Relaxed structures: Ti2As

In Ti2As, one Ti atom in 18 (11-fold site) was replaced by Mo, Hf or Ta. All runs used one cell of 27 atoms, in which the atoms and the lattice relaxed.

Ti2As (P31m), relaxed in r2SCAN:
{"group": "P31m", "cell": {"a": 6.793, "c": 3.595}, "sites": [["As", "1a", 0, 0, 0.9996], ["As", "2b", "1/3", "2/3", 0.5002], ["Ti", "3c", 0, 0.2549, 0.4996], ["Ti", "3c", 0, 0.5921, 0.0004]]}

Ti2As (P31m), relaxed in PBEsol:
{"group": "P31m", "cell": {"a": 6.751, "c": 3.549}, "sites": [["As", "1a", 0, 0, 0.9995], ["As", "2b", "1/3", "2/3", 0.5003], ["Ti", "3c", 0, 0.2555, 0.4996], ["Ti", "3c", 0, 0.592, 0.0004]]}

Ti2As (P31m), relaxed in HSE06:
{"group": "P31m", "cell": {"a": 6.736, "c": 3.601}, "sites": [["As", "1a", 0, 0, 0.0004], ["As", "2b", "1/3", "2/3", 0.4998], ["Ti", "3c", 0, 0.4086, 0.9997], ["Ti", "3c", 0, 0.7456, 0.5003]]}

Mo substituting for Ti (11-fold site) in Ti2As (P31m), 1 in 18, relaxed in r2SCAN:
27
Lattice="3.434 -5.9478 -3.5452 -6.8166 0.0277 -3.5421 3.3843 5.9173 -3.5421" pbc="T T T"
Ti -0.889 1.539 -8.926
Ti -0.816 -1.525 -8.826
Ti 1.728 -0.056 -8.826
Ti -1.987 -3.52 -7.072
Ti -2.777 -0.008 -7.089
Ti 4.042 -0.039 -7.072
As -0.035 0.061 -7.062
Ti 1.395 2.401 -7.089
Ti -2.023 3.504 -7.131
Ti 1.406 -2.435 -7.05
Ti -0.943 1.633 -5.368
As -0.027 -3.989 -5.315
As -3.342 -1.95 -5.307
As 3.468 -1.971 -5.315
Ti -0.8 -1.501 -5.256
Ti 1.7 -0.058 -5.256
As 3.36 1.919 -5.307
As -3.469 1.961 -5.32
As 0.036 3.984 -5.32
Ti 2.513 -4.353 -5.198
Ti -2.792 0.027 -3.553
Ti 1.373 2.431 -3.553
Mo 1.52 -2.633 -3.521
As -0.12 0.209 -3.549
Ti -0.796 -1.516 -1.868
Ti 1.711 -0.068 -1.868
As 0.02 -0.034 -0.024

Mo substituting for Ti (11-fold site) in Ti2As (P31m), 1 in 18, relaxed in PBEsol:
27
Lattice="3.4143 -5.9137 -3.5009 -6.7686 0.0342 -3.5003 3.3547 5.8789 -3.5003" pbc="T T T"
Ti -0.887 1.537 -8.812
Ti -0.809 -1.52 -8.723
Ti 1.721 -0.06 -8.723
Ti -1.974 -3.494 -6.988
Ti 1.401 -2.426 -6.969
Ti -2.757 -0.004 -7.004
Ti 4.012 -0.037 -6.988
As -0.035 0.06 -6.982
Ti 1.382 2.386 -7.004
Ti -2.01 3.482 -7.042
As -0.024 -3.96 -5.253
As 3.441 -1.959 -5.253
Ti -0.936 1.622 -5.307
As -3.447 1.95 -5.258
As 0.035 3.96 -5.258
As -3.316 -1.935 -5.241
Ti -0.788 -1.493 -5.194
Ti 1.687 -0.064 -5.194
As 3.334 1.904 -5.241
Ti 2.498 -4.327 -5.134
Mo 1.495 -2.589 -3.481
Ti -2.776 0.035 -3.51
As -0.119 0.207 -3.505
Ti 1.357 2.422 -3.51
Ti -0.781 -1.511 -1.84
Ti 1.699 -0.079 -1.84
As 0.016 -0.027 -0.019

Mo substituting for Ti (11-fold site) in Ti2As (P31m), 1 in 18, relaxed in HSE06:
27
Lattice="3.4149 -5.9149 -3.5453 -6.7676 0.0313 -3.5375 3.3567 5.8766 -3.5375" pbc="T T T"
Ti -0.869 1.504 -8.918
Ti -0.816 -1.511 -8.8
Ti 1.716 -0.048 -8.8
Ti -1.971 -3.491 -7.063
Ti 1.394 -2.415 -7.052
Ti -2.758 -0.006 -7.079
Ti 4.009 -0.038 -7.063
Ti 1.384 2.385 -7.079
Ti -2.016 3.491 -7.122
As -3.381 5.855 -7.1
As -0.038 0.065 -7.038
As -0.015 -3.96 -5.308
As 3.437 -1.968 -5.308
As -3.334 -1.939 -5.303
Ti -0.812 -1.496 -5.262
Ti 1.701 -0.045 -5.262
Ti -0.941 1.63 -5.35
As 3.346 1.918 -5.303
As -3.449 1.954 -5.317
As 0.032 3.965 -5.317
Ti 2.513 -4.353 -5.213
Ti -2.765 0.035 -3.55
As -0.107 0.186 -3.563
Ti 1.352 2.412 -3.55
Mo 1.545 -2.675 -3.531
Ti -0.801 -1.502 -1.872
Ti 1.701 -0.057 -1.872

Hf substituting for Ti (11-fold site) in Ti2As (P31m), 1 in 18, relaxed in r2SCAN:
27
Lattice="3.4074 -5.9017 -3.6099 -6.809 0.0034 -3.6101 3.4015 5.8984 -3.6101" pbc="T T T"
Ti -0.85 -1.502 -9.031
Ti 1.726 -0.015 -9.031
Ti -0.864 1.496 -8.998
Ti -2.014 -3.494 -7.225
Ti 1.391 -2.41 -7.226
Ti -2.774 -0.013 -7.211
As 0.002 -0.004 -7.219
Ti 4.033 -0.003 -7.225
Ti 1.398 2.396 -7.211
Ti -2.019 3.497 -7.213
Ti 2.537 -4.395 -5.433
As -0.019 -3.953 -5.442
As -3.384 -1.96 -5.384
As 3.433 -1.96 -5.442
Ti -0.865 -1.499 -5.422
Ti -5.083 0.013 -5.407
Ti 1.731 0 -5.422
Ti -0.872 1.511 -5.431
As -3.408 1.967 -5.415
As 3.39 1.951 -5.384
As 0.001 3.935 -5.415
Ti 2.53 4.408 -5.407
As 3.396 -5.882 -3.609
Hf 1.394 -2.415 -3.606
Ti -2.776 -0.001 -3.61
As -0.017 0.029 -3.618
Ti 1.389 2.404 -3.61

Hf substituting for Ti (11-fold site) in Ti2As (P31m), 1 in 18, relaxed in PBEsol:
27
Lattice="3.3847 -5.8624 -3.5676 -6.7659 0.002 -3.5676 3.3812 5.8604 -3.5676" pbc="T T T"
Ti -0.845 -1.494 -8.926
Ti 1.717 -0.015 -8.926
Ti -0.86 1.49 -8.89
Ti -2.003 -3.469 -7.14
Ti 1.383 -2.395 -7.142
Ti -2.758 -0.017 -7.125
As 0.002 -0.004 -7.133
Ti 4.005 0 -7.14
Ti 1.393 2.38 -7.125
Ti -2.005 3.473 -7.127
Ti 2.518 -4.361 -5.372
As -0.022 -3.928 -5.381
As 3.413 -1.945 -5.381
Ti -0.86 -1.493 -5.358
Ti 1.723 -0.002 -5.358
Ti -0.868 1.504 -5.367
As -3.387 1.953 -5.351
As 0.003 3.91 -5.351
As -3.361 -1.948 -5.317
Ti -5.048 0.01 -5.343
As 3.368 1.937 -5.317
Ti 2.515 4.377 -5.343
As 3.371 -5.839 -3.568
Hf 1.387 -2.402 -3.563
Ti -2.76 -0.001 -3.568
As -0.017 0.029 -3.576
Ti 1.381 2.389 -3.568

Hf substituting for Ti (11-fold site) in Ti2As (P31m), 1 in 18, relaxed in HSE06:
27
Lattice="3.3805 -5.8552 -3.616 -6.7557 0.0031 -3.6161 3.3751 5.8522 -3.6161" pbc="T T T"
Ti -0.846 -1.488 -9.051
Ti 1.712 -0.011 -9.051
Ti -0.852 1.476 -9.002
Ti -1.996 -3.46 -7.239
Ti 1.384 -2.397 -7.237
Ti -2.755 -0.008 -7.223
As 0.009 -0.016 -7.233
Ti 3.995 -0.001 -7.239
Ti 1.384 2.382 -7.223
Ti -2.004 3.47 -7.227
As -0.017 -3.92 -5.452
As 3.403 -1.945 -5.452
Ti 2.522 -4.368 -5.446
As -3.361 -1.946 -5.392
Ti -0.861 -1.483 -5.431
Ti -5.044 0.02 -5.41
Ti 1.715 0.004 -5.431
Ti -0.859 1.488 -5.445
As 3.366 1.937 -5.392
As -3.376 1.956 -5.424
As -0.006 3.901 -5.424
Ti 2.504 4.378 -5.41
As 3.368 -5.834 -3.614
Hf 1.384 -2.397 -3.611
Ti -2.761 -0.002 -3.615
As -0.013 0.023 -3.623
Ti 1.382 2.39 -3.615

Ta substituting for Ti (11-fold site) in Ti2As (P31m), 1 in 18, relaxed in r2SCAN:
27
Lattice="3.4234 -5.9295 -3.5628 -6.8188 0.0156 -3.5619 3.3959 5.9131 -3.5619" pbc="T T T"
Ti -0.816 -1.517 -8.894
Ti 1.722 -0.052 -8.894
Ti -0.892 1.545 -8.938
Ti -2.003 -3.517 -7.121
Ti 1.401 -2.426 -7.116
Ti -2.779 -0.034 -7.118
Ti 4.048 -0.024 -7.121
As -0.037 0.064 -7.116
Ti 1.419 2.39 -7.118
Ti -2.016 3.491 -7.139
As -0.034 -3.984 -5.355
As 3.467 -1.963 -5.355
Ti -0.922 1.597 -5.369
Ti 2.51 -4.348 -5.289
As -3.344 -1.962 -5.326
Ti -0.803 -1.5 -5.312
Ti 1.7 -0.055 -5.312
As 3.371 1.915 -5.326
As -3.453 1.951 -5.347
As 0.037 3.966 -5.347
Ta 1.433 -2.483 -3.551
Ti -2.781 0.006 -3.568
As -0.086 0.149 -3.559
Ti 1.386 2.412 -3.568
Ti -0.81 -1.516 -1.828
Ti 1.718 -0.057 -1.828
As -0.007 0.013 -0.015

Ta substituting for Ti (11-fold site) in Ti2As (P31m), 1 in 18, relaxed in PBEsol:
27
Lattice="3.4013 -5.8913 -3.5251 -6.7681 0.0198 -3.5247 3.3669 5.8712 -3.5247" pbc="T T T"
Ti -0.812 -1.51 -8.803
Ti 1.714 -0.052 -8.803
Ti -0.886 1.535 -8.837
Ti -2.002 3.468 -7.06
Ti -1.991 -3.484 -7.047
Ti 1.394 -2.415 -7.043
Ti -2.761 -0.025 -7.045
Ti 4.013 -0.018 -7.047
As -0.033 0.057 -7.045
Ti 1.402 2.379 -7.045
As -0.029 -3.953 -5.302
As 3.438 -1.951 -5.302
As -3.323 -1.944 -5.267
Ti -0.801 -1.495 -5.264
Ti 1.695 -0.054 -5.264
Ti -0.91 1.577 -5.31
As -3.425 1.943 -5.29
As 3.345 1.906 -5.267
As 0.03 3.938 -5.29
Ti 2.498 -4.327 -5.244
As 3.392 -5.875 -3.536
Ta 1.419 -2.457 -3.516
Ti -2.762 0.013 -3.529
As -0.073 0.127 -3.524
Ti 1.37 2.398 -3.529
Ti -0.806 -1.508 -1.798
Ti 1.709 -0.056 -1.798

Ta substituting for Ti (11-fold site) in Ti2As (P31m), 1 in 18, relaxed in HSE06:
27
Lattice="3.4018 -5.892 -3.5518 -6.7816 0.0124 -3.5513 3.3801 5.8792 -3.5513" pbc="T T T"
Ti -0.823 -1.502 -8.863
Ti 1.712 -0.038 -8.863
Ti -0.879 1.523 -8.911
Ti -1.986 -3.503 -7.101
Ti 1.385 -2.399 -7.097
Ti -2.76 -0.05 -7.092
Ti 4.027 -0.031 -7.101
As -0.039 0.068 -7.086
Ti 1.423 2.366 -7.092
Ti -2.005 3.473 -7.12
Ti 2.496 -4.323 -5.28
As -0.032 -3.957 -5.337
As -3.327 -1.958 -5.308
As 3.443 -1.951 -5.337
Ti -0.808 -1.483 -5.294
Ti 1.688 -0.042 -5.294
Ti -0.922 1.597 -5.347
As -3.435 1.943 -5.334
As 3.359 1.902 -5.308
As 0.035 3.947 -5.334
Ti -2.76 0.003 -3.559
As -0.09 0.155 -3.552
Ti 1.377 2.392 -3.559
Ta 1.435 -2.486 -3.533
Ti -0.817 -1.505 -1.831
Ti 1.711 -0.045 -1.831
As -0.003 0.006 -0.023
